Relaxed point defects in BeSnO3 (R-3c)

Each is one defect in a periodic cell, named by the atoms that it adds and removes. Nearby atoms may have rearranged, and its site needn't be the most stable one. Unless it was free, the lattice is the bulk crystal's, which may come from another functional.

O in place of one Sn atom (Be16O49Sn15, charge +1, atomic moments summing to 0.8 μB), loosely relaxed in r2SCAN:
80
Lattice="-4.8953 -8.479 0 -9.7907 0 0 -4.8953 -2.8263 -9.723" pbc="T T T"
Be -11.888 -9.808 -9.175
Be -14.96 -5.552 -9.086
O -5.011 -3.055 -9.013
O -13.593 -9.897 -8.668
O -13.991 -6.839 -8.654
O -11.515 -2.822 -8.585
Be -17.055 -9.922 -8.498
O -8.789 -9.683 -8.462
O -16.301 -8.588 -8.545
O -11.464 -8.469 -8.454
O -9.047 -6.993 -8.468
O -6.585 -5.728 -8.471
O -11.366 -5.611 -8.504
Be -9.808 -5.642 -8.514
O -9.011 -4.305 -8.457
O -14.207 -4.173 -8.459
O -6.286 -2.81 -8.476
Sn -14.57 -8.445 -7.397
Sn -9.838 -8.419 -7.203
Sn -7.373 -4.344 -7.202
Sn -12.161 -4.236 -7.231
O -10.553 -9.982 -6.093
O -15.415 -9.948 -6.131
O -13.006 -8.377 -6.058
O -15.549 -7.111 -6.082
Be -7.297 -7.107 -6.069
O -13.027 -5.704 -6.107
O -5.686 -4.16 -6.051
O -13.122 -2.81 -6.131
Be -9.755 -2.807 -6.088
O -8.209 -2.824 -6.093
O -8.122 -8.401 -6.026
Be -12.244 -7.037 -6.05
O -10.703 -7.005 -6.04
O -8.107 -5.783 -6.005
O -10.511 -4.156 -6.049
Be -4.883 -2.835 -6.021
Sn -17.084 -9.873 -4.864
Sn -12.215 -9.89 -4.876
Sn -4.92 -5.671 -4.869
Sn -9.763 -5.657 -4.806
O -11.315 -8.458 -3.709
O -11.468 -5.559 -3.665
Be -12.24 -4.217 -3.669
O -8.877 -4.216 -3.655
O -3.989 -4.232 -3.692
O -11.436 -2.892 -3.673
O -4.106 -1.369 -3.675
Be -14.673 -8.452 -3.556
Be -9.773 -8.51 -3.647
O -9.018 -7.16 -3.6
O -13.935 -7.107 -3.621
O -6.569 -5.593 -3.629
Be -7.325 -4.244 -3.606
O -6.567 -2.893 -3.635
O -6.415 -8.52 -3.546
O -8.958 -1.298 -3.529
Sn -12.225 -7.037 -2.483
Sn -7.357 -7.072 -2.393
Sn -9.794 -2.881 -2.412
Sn -4.881 -2.854 -2.436
O -13.075 -8.653 -1.503
O -8.314 -5.609 -1.251
Be -7.307 -1.464 -1.293
O -8.042 -8.641 -1.166
O -10.598 -7.046 -1.219
O -13.228 -5.769 -1.182
Be -9.839 -5.692 -1.186
O -10.661 -4.396 -1.245
O -5.66 -4.318 -1.192
O -8.108 -2.763 -1.213
O -3.242 -2.808 -1.209
O -5.77 -1.426 -1.217
Be -5.012 -5.751 -1.081
Be -2.376 -1.515 -1.117
O -6.027 -6.903 -0.89
O -10.644 -1.806 -0.916
Sn -2.537 -4.32 -0.016
Sn -7.352 -4.226 -0.016
Sn -4.845 -0.014 -0.014

O in place of one Sn atom (Be16O49Sn15, charge -1, atomic moments summing to 0.9 μB), loosely relaxed in r2SCAN:
80
Lattice="-4.8953 -8.479 0 -9.7907 0 0 -4.8953 -2.8263 -9.723" pbc="T T T"
Be -11.809 -9.833 -9.172
O -5.047 -3.225 -9.131
O -13.586 -9.923 -8.659
Be -14.812 -5.709 -8.59
O -6.529 -5.651 -8.553
O -11.503 -2.772 -8.558
Be -17.134 -9.876 -8.51
O -16.284 -8.561 -8.546
O -11.445 -8.463 -8.478
O -9.025 -6.952 -8.457
O -13.915 -6.936 -8.524
O -11.371 -5.587 -8.484
Be -9.809 -5.629 -8.484
O -9.015 -4.296 -8.466
O -14.151 -4.247 -8.453
O -6.28 -2.843 -8.47
O -8.827 -9.762 -8.401
Sn -14.577 -8.549 -7.373
Sn -9.788 -8.481 -7.244
Sn -7.359 -4.299 -7.235
Sn -12.17 -4.172 -7.226
O -15.447 -10.001 -6.164
O -15.544 -7.086 -6.156
O -12.992 -8.38 -6.086
Be -7.29 -7.101 -6.066
Be -12.23 -7.044 -6.111
O -10.684 -7.036 -6.089
O -13.005 -5.695 -6.107
O -10.495 -4.178 -6.057
O -5.668 -4.191 -6.051
O -8.203 -2.825 -6.099
O -10.562 -9.984 -6.044
O -8.104 -8.393 -5.986
O -8.091 -5.768 -6.031
O -13.122 -2.819 -6.049
Be -9.744 -2.826 -6.032
Be -4.888 -2.838 -6.02
Sn -12.243 -9.869 -4.852
Sn -17.047 -9.85 -4.814
Sn -14.691 -5.731 -4.842
Sn -9.779 -5.69 -4.829
O -9.066 -1.443 -3.753
Be -9.767 -8.513 -3.657
O -11.295 -8.447 -3.726
O -11.476 -5.583 -3.653
Be -12.272 -4.252 -3.682
O -8.877 -4.265 -3.66
O -4.019 -4.255 -3.663
O -11.457 -2.953 -3.718
O -6.375 -8.453 -3.569
O -9.019 -7.159 -3.613
O -13.937 -7.137 -3.585
O -6.574 -5.594 -3.637
Be -7.327 -4.252 -3.638
O -6.582 -2.901 -3.623
O -4.088 -1.366 -3.634
Be -14.541 -8.574 -3.118
Sn -12.243 -7.071 -2.425
Sn -7.353 -7.073 -2.4
Sn -9.795 -2.88 -2.445
Sn -4.906 -2.841 -2.418
O -13.164 -8.625 -1.632
O -10.723 -1.435 -1.455
O -8.304 -5.581 -1.25
Be -7.432 -1.357 -1.309
Be -2.432 -1.439 -1.275
O -8.13 -8.592 -1.206
O -10.579 -6.999 -1.214
O -13.215 -5.705 -1.177
Be -9.83 -5.652 -1.184
O -10.625 -4.333 -1.211
O -5.661 -4.312 -1.178
O -3.251 -2.771 -1.21
O -8.159 -2.735 -1.176
O -5.843 -1.403 -1.22
Be -4.986 -5.748 -1.042
O -6.021 -6.898 -0.896
Sn -2.522 -4.286 -0.013
Sn -7.344 -4.2 -0.014
Sn -4.884 -0.004 -0.013

O in place of one Sn atom (Be16O49Sn15, charge -3, atomic moments summing to 0.9 μB), loosely relaxed in r2SCAN:
80
Lattice="-4.8953 -8.479 0 -9.7907 0 0 -4.8953 -2.8263 -9.723" pbc="T T T"
O -18.538 -9.945 -9.349
Be -17.045 -9.949 -8.591
O -13.792 -9.885 -8.572
O -16.346 -8.573 -8.565
O -11.415 -8.614 -8.609
O -13.94 -7.021 -8.589
Be -9.781 -5.708 -8.568
O -6.432 -5.657 -8.587
Be -14.647 -5.594 -8.582
O -9.036 -4.37 -8.564
O -11.43 -2.816 -8.561
Be -12.216 -9.972 -8.54
O -9.03 -7.067 -8.52
O -11.307 -5.748 -8.516
O -13.846 -4.342 -8.519
O -6.603 -2.774 -8.441
O -8.8 -9.936 -7.993
Sn -7.331 -4.221 -7.361
Sn -14.675 -8.475 -7.317
Sn -12.293 -4.296 -7.344
Sn -9.997 -8.356 -7.151
O -15.535 -9.987 -6.206
O -12.974 -8.483 -6.201
O -15.632 -7.05 -6.181
Be -4.931 -2.827 -6.157
O -8.235 -8.369 -6.067
Be -7.381 -7.085 -6.088
O -13.086 -5.718 -6.131
O -8.156 -5.739 -6.142
O -10.611 -4.174 -6.123
O -5.716 -4.162 -6.067
O -8.31 -2.894 -6.091
Be -9.843 -2.829 -6.118
O -10.613 -9.961 -6.02
O -13.165 -2.855 -6.039
O -10.853 -7.029 -5.921
Be -12.497 -7.076 -5.602
Sn -17.13 -9.879 -4.88
Sn -4.935 -5.665 -4.904
Sn -9.797 -5.617 -4.883
Sn -7.438 -1.461 -4.859
O -13.49 -7.064 -4.109
O -6.577 -8.422 -3.806
O -11.321 -8.55 -3.67
Be -9.796 -8.511 -3.693
O -9.1 -7.128 -3.65
O -6.586 -5.591 -3.714
Be -7.334 -4.252 -3.67
Be -12.264 -4.244 -3.666
O -11.494 -2.921 -3.691
O -9.045 -1.483 -3.747
O -11.394 -5.513 -3.609
O -8.87 -4.301 -3.645
O -4.018 -4.256 -3.637
O -6.558 -2.936 -3.65
O -4.137 -1.364 -3.638
Sn -12.232 -7.096 -2.54
Sn -7.354 -7.124 -2.539
Sn -9.798 -2.818 -2.511
Sn -4.909 -2.837 -2.439
O -13.138 -8.601 -1.482
O -5.57 -7.094 -1.549
Be -14.705 -8.509 -1.367
O -10.661 -1.333 -1.382
Be -9.792 -5.678 -1.286
O -8.234 -5.707 -1.269
Be -4.902 -5.733 -1.277
O -13.129 -5.616 -1.337
O -10.547 -4.316 -1.254
O -8.123 -8.571 -1.236
O -10.602 -7.013 -1.24
O -5.666 -4.37 -1.236
O -8.123 -2.797 -1.245
O -3.208 -2.747 -1.217
Be -7.426 -1.415 -1.229
O -5.848 -1.436 -1.216
Be -2.39 -1.395 -1.204
Sn -12.218 -4.257 -0.032
Sn -7.363 -4.272 -0.036
Sn -4.878 -0.027 -0.033

O in place of one Sn atom (Be16O49Sn15, charge -5, atomic moments summing to 0.9 μB), loosely relaxed in r2SCAN:
80
Lattice="-4.8953 -8.479 0 -9.7907 0 0 -4.8953 -2.8263 -9.723" pbc="T T T"
O -13.298 -4.875 -9.538
O -6.398 -5.572 -8.655
Be -14.561 -5.415 -8.656
Be -12.253 -9.908 -8.588
O -13.838 -9.847 -8.565
O -11.5 -8.528 -8.603
O -11.516 -2.747 -8.556
Be -17.203 -9.869 -8.52
O -16.347 -8.543 -8.546
O -13.947 -6.959 -8.474
O -8.961 -6.966 -8.523
Be -9.755 -5.663 -8.5
O -9.06 -4.309 -8.546
O -6.693 -2.755 -8.532
O -8.887 -9.839 -8.449
O -11.26 -5.749 -8.357
O -14.243 -4.116 -7.743
Sn -9.816 -8.513 -7.369
Sn -7.324 -4.189 -7.373
Sn -14.694 -8.444 -7.292
Sn -12.256 -4.244 -7.316
Be -4.834 -2.905 -6.479
O -10.567 -10.01 -6.167
O -15.522 -9.95 -6.168
O -12.977 -8.416 -6.157
O -8.134 -5.709 -6.165
O -8.169 -8.344 -6.082
O -10.692 -7.1 -6.073
O -15.618 -7.002 -6.13
Be -7.363 -7.044 -6.101
O -10.573 -4.132 -6.096
O -8.279 -2.829 -6.143
Be -12.251 -7.065 -6.038
O -12.966 -5.71 -6.008
O -5.772 -4.149 -5.963
O -13.095 -2.801 -6.015
Be -9.803 -2.776 -6.022
Sn -7.366 -9.82 -4.864
Sn -9.789 -5.641 -4.921
Sn -7.338 -1.448 -4.915
Sn -4.937 -5.633 -4.812
O -9.022 -1.504 -3.878
O -6.456 -2.901 -3.753
O -11.341 -8.467 -3.723
Be -9.811 -8.452 -3.68
O -6.597 -8.403 -3.728
O -13.862 -7.019 -3.729
O -11.435 -5.536 -3.655
O -8.933 -4.276 -3.72
Be -12.262 -4.229 -3.701
O -11.511 -2.891 -3.699
O -9.084 -7.095 -3.649
O -6.615 -5.479 -3.564
O -3.999 -4.199 -3.599
O -4.165 -1.304 -3.618
Be -7.408 -4.09 -3.332
Sn -9.812 -2.766 -2.583
Sn -12.309 -7.08 -2.526
Sn -7.336 -7.063 -2.481
Sn -4.919 -2.792 -2.409
O -7.9 -3.075 -1.779
O -13.163 -8.585 -1.455
O -10.656 -1.297 -1.405
Be -14.705 -8.456 -1.315
O -5.619 -7.066 -1.341
O -10.621 -6.985 -1.272
Be -9.805 -5.651 -1.297
O -10.533 -4.272 -1.269
O -8.168 -8.541 -1.232
O -8.264 -5.691 -1.211
Be -4.896 -5.712 -1.153
O -13.127 -5.644 -1.21
O -3.196 -2.7 -1.222
O -5.909 -1.437 -1.152
Be -2.395 -1.345 -1.171
O -5.633 -4.319 -1.145
Be -7.572 -1.482 -1.061
Sn -9.835 -8.462 -0.02
Sn -12.199 -4.225 -0.03
Sn -7.414 -4.136 -0.003

Be in place of one O atom (Be17O47Sn16, charge +2), loosely relaxed in r2SCAN:
80
Lattice="-4.8953 -8.479 0 -9.7907 0 0 -4.8953 -2.8263 -9.723" pbc="T T T"
Sn -7.387 -7.04 -9.623
Be -17.133 -9.864 -8.567
O -13.952 -4.306 -8.603
O -11.454 -2.705 -8.561
O -13.789 -9.876 -8.536
Be -12.246 -9.867 -8.546
O -8.889 -9.875 -8.547
O -16.365 -8.53 -8.529
O -11.476 -8.526 -8.524
O -13.947 -6.97 -8.525
O -9.097 -6.96 -8.54
Be -14.714 -5.637 -8.545
O -11.426 -5.594 -8.451
Be -9.878 -5.61 -8.477
O -6.469 -5.612 -8.538
O -9.057 -4.302 -8.503
O -6.578 -2.726 -8.516
Sn -14.674 -8.488 -7.312
Sn -9.806 -8.47 -7.32
Sn -7.361 -4.209 -7.321
Sn -12.353 -4.071 -7.329
O -15.464 -9.966 -6.098
O -10.533 -9.974 -6.09
O -8.129 -8.401 -6.123
O -12.995 -8.346 -6.103
O -15.569 -7.062 -6.106
O -10.662 -7.05 -6.075
Be -7.327 -7.076 -6.089
Be -12.202 -7.007 -6.071
O -8.095 -5.721 -6.103
O -5.627 -4.193 -6.132
O -8.278 -2.837 -6.087
Be -4.95 -2.843 -6.079
Be -9.831 -2.841 -6.019
O -12.903 -5.591 -5.856
O -10.72 -4.156 -5.857
Sn -12.252 -9.876 -4.907
Sn -2.498 -1.465 -4.92
Sn -9.717 -5.69 -4.846
Sn -4.944 -5.674 -4.841
Be -12.143 -4.47 -4.617
O -3.898 -4.202 -3.771
Be -14.735 -8.491 -3.703
O -11.342 -8.49 -3.691
Be -9.797 -8.487 -3.666
O -6.491 -8.507 -3.688
O -6.576 -2.907 -3.724
O -9.027 -1.331 -3.711
O -13.951 -7.152 -3.646
O -9.016 -7.158 -3.633
O -11.473 -5.551 -3.616
O -6.582 -5.582 -3.635
O -8.884 -4.248 -3.645
Be -7.347 -4.239 -3.642
O -11.499 -3.014 -3.639
O -4.134 -1.343 -3.646
Sn -12.256 -7.125 -2.475
Be -12.182 -4.195 -2.526
Sn -9.751 -2.787 -2.484
Sn -4.953 -2.813 -2.491
Sn -7.346 -7.08 -2.422
O -13.096 -5.485 -1.421
O -10.737 -4.315 -1.384
O -3.141 -2.878 -1.415
O -10.597 -6.991 -1.255
Be -9.843 -5.642 -1.281
Be -4.891 -5.603 -1.292
O -5.684 -4.281 -1.257
O -10.692 -1.411 -1.28
Be -2.44 -1.45 -1.33
O -8.111 -8.593 -1.23
O -13.027 -8.543 -1.222
O -5.657 -6.949 -1.237
O -8.287 -5.636 -1.227
O -8.117 -2.751 -1.244
Be -7.348 -1.404 -1.184
O -5.794 -1.417 -1.218
Sn -9.782 -8.459 -0.03
Sn -4.942 -8.46 -0.047
Sn -7.357 -4.22 -0.005

Be in place of one O atom (Be17O47Sn16, charge +4), loosely relaxed in r2SCAN:
80
Lattice="-4.8953 -8.479 0 -9.7907 0 0 -4.8953 -2.8263 -9.723" pbc="T T T"
Sn -17.06 -7.108 -9.716
O -11.23 -5.762 -8.62
Be -9.689 -5.719 -8.617
O -13.74 -9.919 -8.501
Be -12.194 -9.893 -8.491
O -16.381 -8.628 -8.49
O -11.407 -8.571 -8.485
O -8.938 -7.056 -8.506
O -13.887 -6.98 -8.523
Be -14.684 -5.651 -8.484
O -6.438 -5.647 -8.481
O -9.013 -4.331 -8.535
O -11.456 -2.819 -8.481
Be -17.135 -9.973 -8.357
O -13.919 -4.262 -8.414
O -6.412 -2.744 -8.33
O -8.935 -10.159 -8.139
Sn -12.099 -4.442 -7.453
Sn -14.676 -8.49 -7.337
Sn -7.431 -4.299 -7.274
Sn -9.777 -8.418 -7.239
Be -5.235 -2.706 -7.204
O -5.584 -4.069 -6.154
O -15.538 -9.973 -6.096
O -13.012 -8.39 -6.11
O -15.584 -7.088 -6.107
Be -12.227 -7.06 -6.065
O -10.683 -7.051 -6.05
Be -7.337 -7.074 -6.095
O -12.994 -5.703 -6.127
O -10.641 -4.16 -6.057
Be -9.841 -2.826 -6.071
O -8.275 -2.825 -6.077
O -10.45 -10.107 -5.998
O -8.104 -8.429 -6.031
O -8.123 -5.744 -6.046
Be -5.259 -2.991 -4.972
Sn -12.315 -9.837 -4.877
Sn -14.671 -5.726 -4.918
Sn -9.782 -5.647 -4.818
Sn -7.21 -9.688 -4.698
O -4.051 -3.957 -4.047
Be -12.246 -4.159 -3.816
O -6.414 -2.912 -3.824
O -11.33 -8.481 -3.674
O -6.508 -5.564 -3.665
O -11.495 -5.505 -3.67
O -8.843 -4.219 -3.655
Be -7.298 -4.244 -3.664
O -11.459 -2.838 -3.679
O -4.106 -1.355 -3.686
Be -9.784 -8.469 -3.648
O -13.833 -7.08 -3.648
O -8.99 -7.14 -3.623
O -9.008 -1.325 -3.619
Be -14.583 -8.418 -3.543
O -6.332 -8.371 -3.534
Sn -12.166 -7.021 -2.437
Sn -7.323 -7.024 -2.393
Sn -9.761 -2.849 -2.424
Sn -4.818 -2.792 -2.325
O -5.638 -4.318 -1.278
O -8.054 -2.753 -1.253
Be -7.301 -1.407 -1.27
O -12.951 -8.531 -1.242
O -8.045 -8.545 -1.164
O -10.526 -6.988 -1.218
O -5.638 -6.975 -1.156
Be -9.767 -5.653 -1.217
O -8.225 -5.65 -1.213
O -13.109 -5.65 -1.217
Be -4.853 -5.646 -1.215
O -10.526 -4.317 -1.216
O -3.16 -2.771 -1.191
O -10.649 -1.444 -1.195
O -5.758 -1.381 -1.237
Be -2.404 -1.417 -1.16
Sn -14.611 -8.504 -0.113
Sn -9.76 -8.46 -0.01
Sn -7.327 -4.281 -0.038

Be in place of one O atom (Be17O47Sn16, charge +3, atomic moments summing to 0.7 μB), loosely relaxed in r2SCAN:
80
Lattice="-4.8953 -8.479 0 -9.7907 0 0 -4.8953 -2.8263 -9.723" pbc="T T T"
Sn -17.084 -7.094 -9.72
Be -9.758 -5.67 -8.554
O -13.724 -9.902 -8.516
Be -12.183 -9.882 -8.493
O -16.394 -8.599 -8.492
O -11.401 -8.555 -8.487
O -13.9 -6.979 -8.522
O -8.981 -7.011 -8.521
O -11.305 -5.681 -8.53
Be -14.684 -5.644 -8.496
O -6.44 -5.646 -8.493
O -13.945 -4.258 -8.456
O -9.008 -4.315 -8.527
O -11.444 -2.772 -8.516
Be -17.143 -9.948 -8.388
O -6.406 -2.733 -8.324
O -8.947 -10.131 -8.186
Sn -14.667 -8.487 -7.343
Sn -12.163 -4.285 -7.326
Sn -7.411 -4.303 -7.276
Sn -9.764 -8.404 -7.247
Be -5.2 -2.701 -7.203
O -15.435 -9.961 -6.104
O -12.99 -8.388 -6.118
O -8.1 -8.416 -6.059
O -15.569 -7.081 -6.118
Be -12.212 -7.055 -6.086
Be -7.319 -7.081 -6.073
O -12.995 -5.721 -6.096
O -10.534 -4.174 -6.05
O -5.561 -4.067 -6.147
Be -9.772 -2.826 -6.073
O -8.216 -2.825 -6.077
O -10.439 -10.095 -6.007
O -10.673 -7.06 -6.035
O -8.096 -5.748 -6.035
Be -5.216 -2.986 -4.97
Sn -12.297 -9.831 -4.878
Sn -14.66 -5.739 -4.907
Sn -17.055 -9.838 -4.82
Sn -9.773 -5.648 -4.812
O -4.056 -3.99 -3.989
Be -12.248 -4.183 -3.779
O -6.405 -2.923 -3.832
O -11.33 -8.487 -3.661
O -6.501 -5.578 -3.663
O -11.502 -5.533 -3.666
Be -7.287 -4.253 -3.66
O -4.131 -1.375 -3.672
Be -14.647 -8.464 -3.598
Be -9.783 -8.483 -3.648
O -6.403 -8.446 -3.621
O -13.872 -7.123 -3.631
O -9.003 -7.146 -3.628
O -8.827 -4.232 -3.637
O -11.443 -2.883 -3.645
O -9.003 -1.341 -3.628
Sn -7.327 -7.058 -2.423
Sn -12.186 -7.035 -2.434
Sn -9.76 -2.856 -2.425
Sn -4.835 -2.791 -2.317
O -5.651 -4.312 -1.256
O -8.054 -8.553 -1.174
O -12.954 -8.532 -1.23
O -10.523 -6.984 -1.232
O -5.652 -6.985 -1.176
O -13.13 -5.651 -1.216
Be -9.749 -5.651 -1.215
O -8.201 -5.651 -1.214
Be -4.878 -5.649 -1.216
O -10.524 -4.32 -1.201
O -3.163 -2.772 -1.203
O -8.058 -2.748 -1.25
O -10.659 -1.436 -1.223
Be -7.305 -1.403 -1.231
O -5.763 -1.387 -1.213
Be -2.41 -1.421 -1.2
Sn -14.629 -8.509 -0.122
Sn -9.761 -8.449 -0.007
Sn -7.327 -4.247 -0.006

Be in place of one O atom (Be17O47Sn16, charge +1, atomic moments summing to 0.9 μB), loosely relaxed in r2SCAN:
80
Lattice="-4.8953 -8.479 0 -9.7907 0 0 -4.8953 -2.8263 -9.723" pbc="T T T"
Sn -7.399 -7.053 -9.61
O -13.983 -4.356 -8.744
Be -17.131 -9.867 -8.582
O -8.892 -9.874 -8.559
O -9.11 -6.95 -8.55
Be -14.74 -5.662 -8.59
O -11.452 -2.697 -8.624
O -13.781 -9.871 -8.547
Be -12.245 -9.865 -8.545
O -16.362 -8.534 -8.533
O -11.469 -8.53 -8.527
O -13.958 -6.986 -8.53
O -11.434 -5.605 -8.471
Be -9.889 -5.599 -8.477
O -6.49 -5.621 -8.526
O -9.058 -4.296 -8.488
O -6.573 -2.721 -8.513
Sn -12.419 -4.067 -7.387
Sn -14.671 -8.499 -7.3
Sn -9.803 -8.457 -7.318
Sn -7.354 -4.194 -7.307
O -8.135 -8.337 -6.156
O -15.45 -9.964 -6.116
O -10.506 -9.977 -6.088
O -12.98 -8.36 -6.112
O -15.559 -7.051 -6.11
O -10.658 -7.041 -6.078
Be -7.316 -7.048 -6.103
O -8.076 -5.692 -6.094
O -5.598 -4.178 -6.135
O -8.274 -2.836 -6.085
Be -4.874 -2.837 -6.084
Be -12.196 -7.021 -6.043
Be -9.837 -2.838 -6.009
O -12.893 -5.642 -5.794
O -10.709 -4.152 -5.802
Sn -12.246 -9.882 -4.922
Sn -9.703 -5.683 -4.851
Sn -2.569 -1.476 -4.934
Sn -4.923 -5.674 -4.84
Be -12.111 -4.47 -4.623
Be -14.749 -8.504 -3.716
O -11.359 -8.479 -3.7
O -6.503 -8.507 -3.698
O -3.902 -4.196 -3.744
O -6.568 -2.909 -3.731
O -9.026 -1.337 -3.726
Be -9.82 -8.464 -3.611
O -13.969 -7.163 -3.629
O -9.021 -7.145 -3.633
O -11.463 -5.555 -3.597
O -6.569 -5.58 -3.639
O -8.865 -4.26 -3.629
Be -7.337 -4.242 -3.644
O -11.479 -3.041 -3.564
O -4.151 -1.288 -3.505
Sn -12.27 -7.121 -2.478
Be -12.153 -4.166 -2.53
Sn -9.741 -2.792 -2.492
Sn -4.96 -2.809 -2.477
Sn -7.35 -7.085 -2.442
O -13.107 -5.502 -1.392
O -3.147 -2.884 -1.384
Be -2.451 -1.451 -1.36
O -10.588 -6.997 -1.28
Be -9.84 -5.647 -1.279
Be -4.898 -5.607 -1.29
O -10.73 -4.321 -1.344
O -5.69 -4.289 -1.259
O -8.099 -2.767 -1.272
O -10.707 -1.405 -1.31
O -8.091 -8.579 -1.203
O -13.039 -8.548 -1.244
O -5.67 -6.946 -1.238
O -8.283 -5.641 -1.228
Be -7.355 -1.405 -1.167
O -5.805 -1.427 -1.195
Sn -4.953 -8.46 -0.069
Sn -9.777 -8.459 -0.033
Sn -7.365 -4.225 -0.001

Be in place of one Sn atom (Be17O48Sn15, charge -2), loosely relaxed in r2SCAN:
80
Lattice="-4.8953 -8.479 0 -9.7907 0 0 -4.8953 -2.8263 -9.723" pbc="T T T"
Sn -14.688 -11.293 -9.721
Sn -17.122 -7.07 -9.721
Sn -12.247 -7.073 -9.718
Be -17.188 -9.898 -8.539
O -13.784 -9.875 -8.526
Be -12.202 -9.937 -8.539
O -8.889 -9.835 -8.478
O -16.344 -8.56 -8.525
O -11.48 -8.55 -8.529
O -13.927 -6.999 -8.526
O -8.998 -6.965 -8.51
O -11.325 -5.679 -8.511
Be -9.79 -5.651 -8.503
O -6.437 -5.666 -8.534
Be -14.664 -5.599 -8.542
O -13.867 -4.338 -8.478
O -9.047 -4.309 -8.511
O -6.612 -2.778 -8.472
O -11.454 -2.739 -8.53
Sn -14.683 -8.477 -7.306
Sn -9.777 -8.5 -7.331
Sn -12.266 -4.236 -7.332
Sn -7.328 -4.218 -7.335
Be -4.896 -2.826 -6.271
O -15.467 -9.961 -6.083
O -10.555 -9.963 -6.073
O -13.008 -8.414 -6.083
O -15.578 -7.06 -6.083
Be -12.227 -7.076 -6.071
O -10.676 -7.08 -6.088
Be -7.338 -7.05 -6.071
O -8.111 -5.707 -6.09
O -10.583 -4.169 -6.09
O -5.674 -4.159 -6.074
O -13.141 -2.833 -6.073
Be -9.806 -2.829 -6.072
O -8.125 -8.374 -6.034
O -12.98 -5.733 -6.035
O -8.264 -2.851 -6.034
Sn -9.79 -5.651 -4.874
Sn -4.888 -5.624 -4.876
Sn -7.321 -1.434 -4.874
Sn -2.476 -1.421 -4.873
Be -14.685 -8.479 -3.719
O -11.34 -8.473 -3.662
O -6.442 -8.481 -3.685
O -13.915 -7.138 -3.685
O -6.574 -5.584 -3.662
O -11.46 -2.903 -3.663
O -9.015 -1.337 -3.686
Be -9.79 -8.47 -3.645
O -9.011 -7.13 -3.637
O -11.459 -5.59 -3.637
Be -12.231 -4.246 -3.644
O -8.902 -4.238 -3.638
Be -7.351 -4.245 -3.644
O -3.987 -4.235 -3.623
O -6.57 -2.911 -3.622
O -4.13 -1.335 -3.621
Sn -12.269 -7.089 -2.426
Sn -7.309 -7.082 -2.426
Sn -9.796 -2.789 -2.428
Sn -4.898 -2.828 -2.396
O -13.133 -8.549 -1.261
O -5.613 -7.098 -1.257
Be -9.79 -5.652 -1.265
O -10.629 -1.313 -1.259
O -8.129 -8.547 -1.222
O -10.571 -6.993 -1.239
O -8.238 -5.658 -1.238
O -13.127 -5.645 -1.221
O -5.656 -4.363 -1.196
O -10.562 -4.306 -1.24
O -8.116 -2.767 -1.223
O -3.188 -2.717 -1.197
O -5.845 -1.402 -1.196
Be -4.887 -5.739 -1.111
Be -7.423 -1.378 -1.115
Be -2.379 -1.364 -1.116
Be -14.687 -8.479 -0.797

Be in place of one Sn atom (Be17O48Sn15, charge -1, atomic moments summing to 0.8 μB), loosely relaxed in r2SCAN:
80
Lattice="-4.8953 -8.479 0 -9.7907 0 0 -4.8953 -2.8263 -9.723" pbc="T T T"
Sn -14.677 -11.301 -9.72
Sn -17.129 -7.067 -9.721
Sn -12.244 -7.074 -9.72
Be -17.149 -9.915 -8.534
O -13.78 -9.875 -8.525
Be -12.203 -9.929 -8.536
O -8.879 -9.848 -8.482
O -16.355 -8.56 -8.523
O -11.463 -8.558 -8.528
O -13.928 -6.98 -8.524
O -9.012 -6.992 -8.509
O -11.338 -5.675 -8.503
Be -9.796 -5.663 -8.507
O -6.453 -5.653 -8.529
Be -14.697 -5.608 -8.537
O -13.845 -4.341 -8.499
O -9.048 -4.319 -8.507
O -11.455 -2.76 -8.519
O -6.612 -2.783 -8.464
Sn -14.683 -8.477 -7.307
Sn -9.792 -8.486 -7.3
Sn -12.23 -4.243 -7.296
Sn -7.346 -4.214 -7.319
Be -4.898 -2.825 -6.182
O -15.469 -9.959 -6.085
O -10.559 -9.964 -6.073
O -13.008 -8.41 -6.087
O -15.58 -7.058 -6.09
Be -12.235 -7.069 -6.06
O -10.685 -7.067 -6.075
Be -7.339 -7.054 -6.072
O -8.114 -5.711 -6.084
O -10.568 -4.165 -6.068
O -5.656 -4.169 -6.094
O -13.141 -2.816 -6.095
Be -9.798 -2.82 -6.055
O -8.128 -8.381 -6.048
O -12.986 -5.722 -6.042
O -8.258 -2.844 -6.03
Sn -7.362 -9.891 -4.87
Sn -9.785 -5.653 -4.857
Sn -4.891 -5.634 -4.871
Sn -7.332 -1.425 -4.868
Be -14.685 -8.477 -3.737
O -11.336 -8.475 -3.663
O -6.442 -8.471 -3.695
O -13.906 -7.14 -3.694
O -6.575 -5.58 -3.664
O -11.464 -2.903 -3.666
O -9.023 -1.341 -3.691
Be -9.788 -8.475 -3.64
O -9.012 -7.135 -3.632
O -11.461 -5.586 -3.63
Be -12.235 -4.244 -3.639
O -8.898 -4.238 -3.628
Be -7.348 -4.24 -3.638
O -3.992 -4.234 -3.626
O -6.566 -2.907 -3.627
O -4.128 -1.34 -3.627
Sn -12.262 -7.089 -2.43
Sn -7.313 -7.078 -2.431
Sn -9.799 -2.792 -2.43
Sn -4.897 -2.825 -2.392
O -13.131 -8.55 -1.281
O -5.613 -7.093 -1.281
Be -9.792 -5.653 -1.254
O -10.632 -1.314 -1.279
O -8.118 -8.544 -1.215
O -10.573 -6.996 -1.227
O -13.133 -5.663 -1.199
O -8.239 -5.658 -1.232
O -5.66 -4.356 -1.202
O -10.564 -4.305 -1.232
O -8.126 -2.757 -1.204
O -3.189 -2.723 -1.2
O -5.839 -1.399 -1.199
Be -4.896 -5.731 -1.147
Be -7.415 -1.374 -1.141
Be -2.382 -1.37 -1.14
Be -14.69 -8.478 -0.91
